Relaxed structures from a DFT study of Pt on Si's site at the 30° Shockley partial in Si (Fd-3m)

They can include metastable forms and reference structures, such as a clean host or a free molecule. Learned potentials proposed many of the starting structures, and made any amorphous part.

The defect in the dipole's cell (PtSi575, charge -2), relaxed in r2SCAN:
576
Lattice="20.5541 -18.8822 0.9265 19.5229 18.8822 -0.7957 0 0 15.3992" pbc="T T T"
Si 11.99 9.039 -0.327
Si 27.57 9.816 -0.255
Si 16.499 5.894 -0.154
Si 25.389 6.663 -0.163
Si 25.364 9.013 -0.179
Si 14.227 9.83 -0.213
Si 14.242 12.201 -0.201
Si 16.552 3.537 -0.085
Si 23.235 3.525 -0.061
Si 23.177 5.879 -0.119
Si 18.725 6.672 -0.124
Si 18.703 9.03 -0.143
Si 20.928 9.809 -0.135
Si 20.933 12.166 -0.11
Si 23.155 12.948 -0.132
Si 16.487 12.975 -0.128
Si 16.533 15.339 -0.059
Si 23.19 15.305 -0.068
Si 21.025 2.74 -0.042
Si 18.785 16.113 -0.027
Si 12.381 -0.412 0.142
Si 18.917 -0.397 0.084
Si 14.553 0.39 0.069
Si 21.123 0.385 0.068
Si 12.422 -2.78 0.268
Si 25.763 -2.752 0.253
Si 28.067 -6.689 0.396
Si 10.288 -6.039 0.441
Si 10.284 -3.73 0.439
Si 30.292 -3.497 0.398
Si 30.284 -5.864 0.485
Si 8.048 -6.733 0.56
Si 32.48 -2.612 0.642
Si 5.875 -2.775 0.671
Si 5.954 -0.394 0.849
Si 3.791 0.407 0.939
Si 39.544 -0.402 1.071
Si 37.352 0.397 1.11
Si 4.066 2.763 1.163
Si 6.334 3.53 1.243
Pt 32.836 -0.421 1.319
Si 6.378 5.895 1.318
Si 33.128 3.569 1.459
Si 33.131 5.911 1.49
Si 8.627 6.653 1.515
Si 28.712 6.701 1.624
Si 28.692 9.041 1.64
Si 10.874 9.86 1.569
Si 9.188 -0.626 1.719
Si 10.952 2.695 1.679
Si 30.947 2.742 1.713
Si 13.136 5.885 1.675
Si 26.514 5.883 1.749
Si 15.351 9.043 1.725
Si 13.175 3.521 1.76
Si 26.565 3.529 1.808
Si 19.844 5.882 1.81
Si 15.366 6.679 1.753
Si 22.063 6.662 1.805
Si 22.037 9.016 1.787
Si 17.585 9.822 1.776
Si 24.255 9.795 1.754
Si 24.252 12.145 1.775
Si 17.595 12.183 1.798
Si 19.829 12.96 1.822
Si 17.683 2.746 1.863
Si 24.362 2.739 1.864
Si 19.901 3.527 1.871
Si 19.876 15.318 1.89
Si 22.106 16.107 1.879
Si 15.599 -0.4 2.043
Si 22.281 -0.401 1.982
Si 28.855 -0.377 2.002
Si 11.248 0.368 2.038
Si 17.804 0.392 2.006
Si 24.489 0.383 1.952
Si 17.966 -16.115 2.101
Si 20.188 -15.32 2.082
Si 20.179 -3.536 2.114
Si 15.725 -2.755 2.13
Si 22.397 -2.755 2.119
Si 20.241 -12.963 2.155
Si 15.815 -12.17 2.21
Si 22.469 -12.18 2.168
Si 15.819 -9.82 2.234
Si 22.486 -9.821 2.198
Si 18.035 -9.03 2.195
Si 24.716 -9.043 2.242
Si 18.014 -6.677 2.181
Si 24.706 -6.681 2.221
Si 13.57 -5.909 2.246
Si 20.231 -5.892 2.17
Si 13.527 -3.556 2.194
Si 26.909 -3.532 2.217
Si 26.934 -5.895 2.295
Si 9.17 -2.886 2.329
Si 29.126 -2.71 2.27
Si 29.201 -9.846 2.396
Si 11.39 -9.073 2.357
Si 11.375 -6.734 2.376
Si 31.443 -6.638 2.442
Si 30.973 0.457 2.416
Si 6.942 -5.961 2.503
Si 6.961 -3.621 2.546
Si 33.675 -5.813 2.611
Si 33.672 -3.412 2.603
Si 7.259 0.364 2.697
Si 35.957 -2.716 2.777
Si 2.719 -0.406 2.858
Si 0.53 0.399 2.908
Si 36.19 -0.355 3.008
Si 34.034 0.537 3.082
Si 7.48 2.706 3.15
Si 34.226 2.848 3.38
Si 32.031 6.703 3.434
Si 9.75 3.436 3.535
Si 9.755 5.829 3.473
Si 11.99 9.043 3.519
Si 29.817 3.68 3.559
Si 29.796 5.994 3.557
Si 11.989 6.66 3.572
Si 27.586 9.801 3.592
Si 14.221 9.851 3.626
Si 14.227 12.231 3.625
Si 14.32 2.738 3.727
Si 27.67 2.751 3.736
Si 16.494 5.889 3.694
Si 23.187 5.878 3.727
Si 18.721 6.67 3.725
Si 25.4 6.666 3.68
Si 18.703 9.029 3.702
Si 25.371 9.017 3.668
Si 20.929 9.809 3.713
Si 20.94 12.168 3.735
Si 23.165 12.949 3.714
Si 16.477 12.986 3.715
Si 21.033 2.741 3.805
Si 16.546 3.53 3.766
Si 23.243 3.523 3.784
Si 23.212 15.308 3.774
Si 16.515 15.351 3.771
Si 18.768 16.117 3.823
Si 18.96 -0.396 3.922
Si 25.519 -0.401 3.936
Si 14.441 0.387 3.949
Si 21.165 0.387 3.904
Si 27.693 0.384 3.875
Si 21.277 -16.115 3.998
Si 23.519 -15.322 4.022
Si 19.057 -2.75 4.028
Si 12.23 -0.43 4.047
Si 16.907 -15.279 4.056
Si 23.577 -12.962 4.096
Si 16.932 -12.936 4.119
Si 19.146 -12.157 4.089
Si 19.151 -9.806 4.118
Si 21.372 -9.028 4.119
Si 21.351 -6.673 4.105
Si 16.901 -5.894 4.108
Si 23.575 -5.897 4.131
Si 16.849 -3.541 4.054
Si 23.527 -3.541 4.067
Si 12.416 -2.777 4.125
Si 25.746 -2.749 4.102
Si 25.819 -12.185 4.16
Si 25.846 -9.818 4.181
Si 14.712 -9.035 4.169
Si 14.692 -6.686 4.159
Si 28.096 -6.651 4.244
Si 12.508 -9.847 4.252
Si 28.085 -9.032 4.294
Si 10.245 -5.92 4.296
Si 30.331 -5.813 4.333
Si 10.226 -3.558 4.301
Si 30.35 -3.42 4.261
Si 8.046 -6.733 4.41
Si 5.917 -2.795 4.512
Si 32.629 -2.655 4.589
Si 6.136 -0.433 4.635
Si 3.929 0.39 4.741
Si 30.905 0.628 4.827
Si 39.473 -0.398 4.941
Si 32.998 -0.33 5.025
Si 37.274 0.406 4.985
Si 4.087 2.755 5.001
Si 6.349 3.521 5.075
Si 6.388 5.89 5.158
Si 33.131 3.653 5.306
Si 30.934 2.883 5.428
Si 33.133 5.976 5.357
Si 8.633 6.652 5.359
Si 10.875 9.857 5.418
Si 10.926 2.681 5.543
Si 13.128 5.875 5.527
Si 28.705 6.707 5.518
Si 28.69 9.046 5.513
Si 13.161 3.506 5.614
Si 26.506 5.89 5.606
Si 15.359 6.676 5.598
Si 22.066 6.662 5.649
Si 15.347 9.044 5.562
Si 22.037 9.015 5.633
Si 17.584 9.819 5.619
Si 24.255 9.792 5.602
Si 24.249 12.142 5.627
Si 17.597 12.181 5.634
Si 28.966 -0.355 5.747
Si 17.688 2.746 5.708
Si 24.352 2.742 5.722
Si 19.904 3.528 5.717
Si 26.553 3.537 5.654
Si 19.847 5.883 5.656
Si 19.832 12.958 5.664
Si 19.883 15.317 5.725
Si 22.117 16.107 5.716
Si 15.634 -0.401 5.847
Si 17.83 0.393 5.826
Si 20.184 -15.318 5.94
Si 22.244 -0.401 5.868
Si 24.438 0.387 5.852
Si 17.957 -16.111 5.962
Si 20.237 -12.96 6.006
Si 22.466 -12.173 6.022
Si 22.488 -9.814 6.048
Si 18.039 -9.022 6.048
Si 18.013 -6.671 6.037
Si 20.229 -5.889 6.024
Si 13.533 -3.559 6.043
Si 20.175 -3.535 5.967
Si 15.73 -2.755 5.971
Si 22.391 -2.754 5.972
Si 11.095 0.348 5.987
Si 15.828 -12.149 6.06
Si 15.824 -9.803 6.088
Si 24.721 -9.033 6.094
Si 24.715 -6.67 6.07
Si 13.575 -5.912 6.089
Si 26.948 -5.878 6.141
Si 26.92 -3.51 6.06
Si 29.154 -2.69 6.125
Si 29.204 -9.846 6.244
Si 11.389 -9.075 6.182
Si 11.378 -6.738 6.177
Si 31.443 -6.639 6.298
Si 9.145 -2.878 6.307
Si 6.937 -5.965 6.356
Si 6.944 -3.627 6.423
Si 33.686 -5.863 6.487
Si 33.712 -3.488 6.539
Si 2.776 -0.405 6.647
Si 7.101 0.392 6.646
Si 35.984 -2.747 6.652
Si 0.581 0.398 6.706
Si 36.156 -0.384 6.917
Si 9.149 -0.624 6.96
Si 7.452 2.724 7.019
Si 33.949 0.431 7.056
Si 34.164 2.789 7.197
Si 9.748 5.833 7.327
Si 32.026 6.731 7.302
Si 9.735 3.444 7.39
Si 29.857 3.557 7.423
Si 29.829 5.913 7.415
Si 11.986 6.657 7.421
Si 11.992 9.038 7.368
Si 27.571 9.816 7.444
Si 16.5 5.893 7.538
Si 25.388 6.665 7.534
Si 18.703 9.03 7.549
Si 25.364 9.014 7.52
Si 14.231 9.824 7.479
Si 14.25 12.194 7.487
Si 14.334 2.737 7.572
Si 27.667 2.765 7.581
Si 16.553 3.536 7.611
Si 23.233 3.528 7.638
Si 23.176 5.881 7.58
Si 18.726 6.672 7.572
Si 20.93 9.807 7.561
Si 20.934 12.165 7.583
Si 23.156 12.946 7.564
Si 16.496 12.963 7.566
Si 16.55 15.323 7.632
Si 23.191 15.303 7.626
Si 27.839 0.416 7.676
Si 21.023 2.741 7.658
Si 18.797 16.109 7.67
Si 21.293 -16.116 7.84
Si 12.383 -0.413 7.841
Si 18.913 -0.396 7.787
Si 25.629 -0.394 7.754
Si 14.554 0.39 7.768
Si 21.116 0.387 7.771
Si 16.866 -15.314 7.909
Si 23.533 -15.325 7.862
Si 23.584 -12.965 7.939
Si 19.132 -12.173 7.941
Si 16.839 -3.536 7.907
Si 23.533 -3.535 7.914
Si 19.046 -2.75 7.88
Si 16.91 -12.957 7.972
Si 25.825 -12.192 8.004
Si 19.146 -9.816 7.968
Si 25.847 -9.823 8.028
Si 14.707 -9.032 8.024
Si 21.37 -9.032 7.97
Si 14.681 -6.683 8.014
Si 21.355 -6.674 7.954
Si 16.891 -5.89 7.961
Si 23.58 -5.893 7.979
Si 12.422 -2.781 7.968
Si 25.759 -2.747 7.951
Si 12.49 -9.811 8.114
Si 28.085 -9.037 8.143
Si 28.089 -6.655 8.096
Si 10.289 -6.041 8.141
Si 10.284 -3.732 8.138
Si 30.328 -3.436 8.131
Si 30.325 -5.828 8.192
Si 8.048 -6.734 8.259
Si 5.877 -2.778 8.368
Si 32.603 -2.704 8.491
Si 5.961 -0.396 8.539
Si 3.801 0.407 8.626
Si 39.56 -0.406 8.757
Si 37.369 0.397 8.801
Si 4.069 2.762 8.861
Si 6.336 3.529 8.941
Si 32.836 -0.372 8.991
Si 6.379 5.894 9.017
Si 33.125 3.604 9.168
Si 33.134 5.943 9.201
Si 8.628 6.65 9.213
Si 28.703 6.717 9.336
Si 28.688 9.053 9.348
Si 10.876 9.846 9.268
Si 9.188 -0.627 9.416
Si 10.952 2.693 9.378
Si 30.916 2.867 9.388
Si 13.137 5.882 9.373
Si 15.369 6.671 9.447
Si 15.356 9.031 9.417
Si 13.176 3.518 9.458
Si 26.557 3.539 9.511
Si 19.843 5.885 9.51
Si 26.508 5.893 9.453
Si 22.062 6.664 9.505
Si 22.036 9.017 9.486
Si 17.588 9.813 9.472
Si 24.255 9.796 9.454
Si 24.251 12.146 9.474
Si 17.602 12.172 9.495
Si 19.834 12.953 9.519
Si 17.682 2.748 9.563
Si 24.356 2.743 9.566
Si 19.901 3.529 9.572
Si 19.883 15.311 9.588
Si 22.112 16.104 9.576
Si 15.597 -0.399 9.745
Si 22.273 -0.399 9.688
Si 28.841 -0.374 9.674
Si 11.248 0.367 9.737
Si 17.802 0.394 9.708
Si 24.478 0.388 9.66
Si 17.968 -16.117 9.801
Si 20.193 -15.322 9.781
Si 20.175 -3.535 9.813
Si 15.725 -2.753 9.831
Si 22.391 -2.754 9.817
Si 20.241 -12.964 9.854
Si 15.822 -12.16 9.915
Si 22.47 -12.18 9.868
Si 15.821 -9.812 9.937
Si 22.487 -9.82 9.897
Si 18.036 -9.028 9.896
Si 24.719 -9.04 9.942
Si 18.014 -6.675 9.882
Si 24.709 -6.677 9.92
Si 13.569 -5.907 9.949
Si 20.23 -5.891 9.87
Si 13.527 -3.553 9.896
Si 26.903 -3.524 9.915
Si 26.94 -5.889 9.995
Si 9.169 -2.887 10.029
Si 29.129 -2.706 9.995
Si 30.912 0.604 9.999
Si 29.202 -9.849 10.096
Si 11.387 -9.065 10.068
Si 11.374 -6.728 10.082
Si 31.449 -6.654 10.15
Si 6.942 -5.962 10.203
Si 6.96 -3.622 10.245
Si 33.7 -5.897 10.335
Si 33.739 -3.531 10.398
Si 7.258 0.362 10.395
Si 36.013 -2.772 10.496
Si 2.741 -0.41 10.543
Si 0.56 0.396 10.59
Si 36.304 -0.417 10.718
Si 34.133 0.365 10.847
Si 7.48 2.703 10.849
Si 34.205 2.747 11.039
Si 9.749 3.432 11.234
Si 9.754 5.823 11.173
Si 32.037 6.699 11.153
Si 11.991 9.029 11.221
Si 29.81 3.699 11.286
Si 29.795 6.01 11.268
Si 11.988 6.65 11.271
Si 14.232 9.81 11.329
Si 27.583 9.804 11.301
Si 14.25 12.174 11.345
Si 14.319 2.739 11.427
Si 27.665 2.762 11.438
Si 16.494 5.89 11.395
Si 23.185 5.88 11.43
Si 18.721 6.67 11.426
Si 25.397 6.669 11.386
Si 18.702 9.029 11.405
Si 25.368 9.02 11.371
Si 20.929 9.809 11.414
Si 20.94 12.167 11.437
Si 23.165 12.949 11.415
Si 16.491 12.954 11.421
Si 21.032 2.743 11.507
Si 16.545 3.531 11.466
Si 23.242 3.526 11.489
Si 16.537 15.313 11.503
Si 23.212 15.308 11.476
Si 18.783 16.104 11.526
Si 18.957 -0.394 11.624
Si 25.537 -0.399 11.629
Si 21.163 0.389 11.609
Si 27.717 0.395 11.578
Si 21.282 -16.118 11.696
Si 23.521 -15.323 11.72
Si 19.056 -2.749 11.729
Si 12.227 -0.428 11.748
Si 14.439 0.388 11.65
Si 16.887 -15.323 11.755
Si 16.917 -12.966 11.82
Si 23.577 -12.964 11.795
Si 19.135 -12.177 11.789
Si 19.144 -9.82 11.817
Si 21.366 -9.036 11.819
Si 21.348 -6.679 11.803
Si 16.901 -5.894 11.809
Si 23.572 -5.9 11.829
Si 16.848 -3.54 11.755
Si 23.519 -3.542 11.762
Si 12.414 -2.775 11.826
Si 25.737 -2.75 11.801
Si 25.819 -12.189 11.859
Si 25.844 -9.821 11.88
Si 14.713 -9.034 11.873
Si 14.692 -6.684 11.861
Si 28.091 -6.66 11.945
Si 12.511 -9.848 11.96
Si 28.083 -9.04 11.994
Si 10.242 -5.915 12
Si 30.329 -5.838 12.037
Si 10.223 -3.554 12.003
Si 30.346 -3.45 11.975
Si 8.044 -6.73 12.114
Si 5.917 -2.795 12.213
Si 32.634 -2.729 12.318
Si 6.135 -0.433 12.336
Si 3.928 0.388 12.442
Si 30.987 0.579 12.461
Si 39.536 -0.411 12.625
Si 37.361 0.391 12.677
Si 4.085 2.752 12.701
Si 33.057 -0.42 12.78
Si 6.347 3.517 12.774
Si 6.385 5.884 12.858
Si 33.161 3.565 13.013
Si 30.951 2.836 13.117
Si 33.147 5.913 13.052
Si 8.63 6.644 13.058
Si 10.871 9.843 13.117
Si 10.924 2.681 13.244
Si 13.127 5.873 13.229
Si 28.71 6.7 13.236
Si 28.692 9.041 13.219
Si 13.16 3.505 13.315
Si 26.507 5.89 13.309
Si 15.36 6.67 13.304
Si 15.35 9.034 13.275
Si 22.035 9.016 13.336
Si 17.585 9.814 13.326
Si 24.253 9.794 13.305
Si 24.247 12.143 13.33
Si 29.015 -0.369 13.426
Si 17.687 2.748 13.409
Si 24.358 2.74 13.424
Si 19.904 3.529 13.419
Si 26.559 3.537 13.365
Si 19.845 5.884 13.358
Si 22.064 6.663 13.352
Si 17.601 12.175 13.35
Si 19.834 12.956 13.369
Si 19.886 15.314 13.436
Si 22.118 16.107 13.42
Si 15.633 -0.4 13.548
Si 17.828 0.394 13.528
Si 20.184 -15.321 13.636
Si 22.257 -0.402 13.564
Si 24.458 0.386 13.554
Si 17.962 -16.124 13.662
Si 20.236 -12.964 13.707
Si 22.464 -12.177 13.72
Si 22.485 -9.818 13.747
Si 18.036 -9.031 13.748
Si 18.013 -6.677 13.736
Si 20.229 -5.893 13.723
Si 13.533 -3.558 13.743
Si 20.176 -3.537 13.666
Si 15.73 -2.755 13.671
Si 22.392 -2.756 13.673
Si 11.091 0.349 13.688
Si 15.826 -12.167 13.763
Si 15.822 -9.817 13.787
Si 24.717 -9.038 13.793
Si 24.711 -6.675 13.768
Si 13.574 -5.911 13.79
Si 26.942 -5.887 13.841
Si 26.904 -3.517 13.751
Si 29.134 -2.713 13.821
Si 29.199 -9.857 13.945
Si 11.389 -9.074 13.885
Si 11.377 -6.737 13.878
Si 31.438 -6.66 14.004
Si 9.143 -2.875 14.009
Si 6.934 -5.962 14.06
Si 6.942 -3.624 14.126
Si 33.689 -5.905 14.179
Si 33.696 -3.555 14.262
Si 35.972 -2.762 14.348
Si 2.778 -0.405 14.355
Si 0.583 0.394 14.419
Si 7.094 0.392 14.351
Si 36.232 -0.401 14.565
Si 9.144 -0.622 14.663
Si 7.45 2.724 14.72
Si 34.039 0.274 14.848
Si 34.177 2.673 14.915
Si 9.747 5.833 15.028
Si 32.036 6.703 14.989
Si 9.734 3.444 15.091
Si 29.894 3.494 15.148
Si 29.847 5.865 15.114
Si 11.984 6.658 15.123
Si 14.333 2.738 15.273
Si 27.685 2.751 15.281
Si 25.664 -0.399 15.449
Si 27.885 0.406 15.379
Si 21.288 -16.12 15.541
Si 16.849 -15.338 15.607
Si 23.527 -15.33 15.561
Si 23.578 -12.972 15.639
Si 19.128 -12.181 15.641
Si 16.84 -3.539 15.606
Si 23.536 -3.536 15.613
Si 19.048 -2.751 15.58
Si 16.909 -12.979 15.672
Si 25.817 -12.205 15.703
Si 19.145 -9.823 15.668
Si 25.835 -9.84 15.727
Si 14.706 -9.039 15.721
Si 21.367 -9.035 15.67
Si 14.681 -6.689 15.712
Si 21.354 -6.677 15.653
Si 16.891 -5.894 15.659
Si 23.58 -5.895 15.679
Si 12.494 -9.832 15.803
Si 28.067 -9.059 15.841
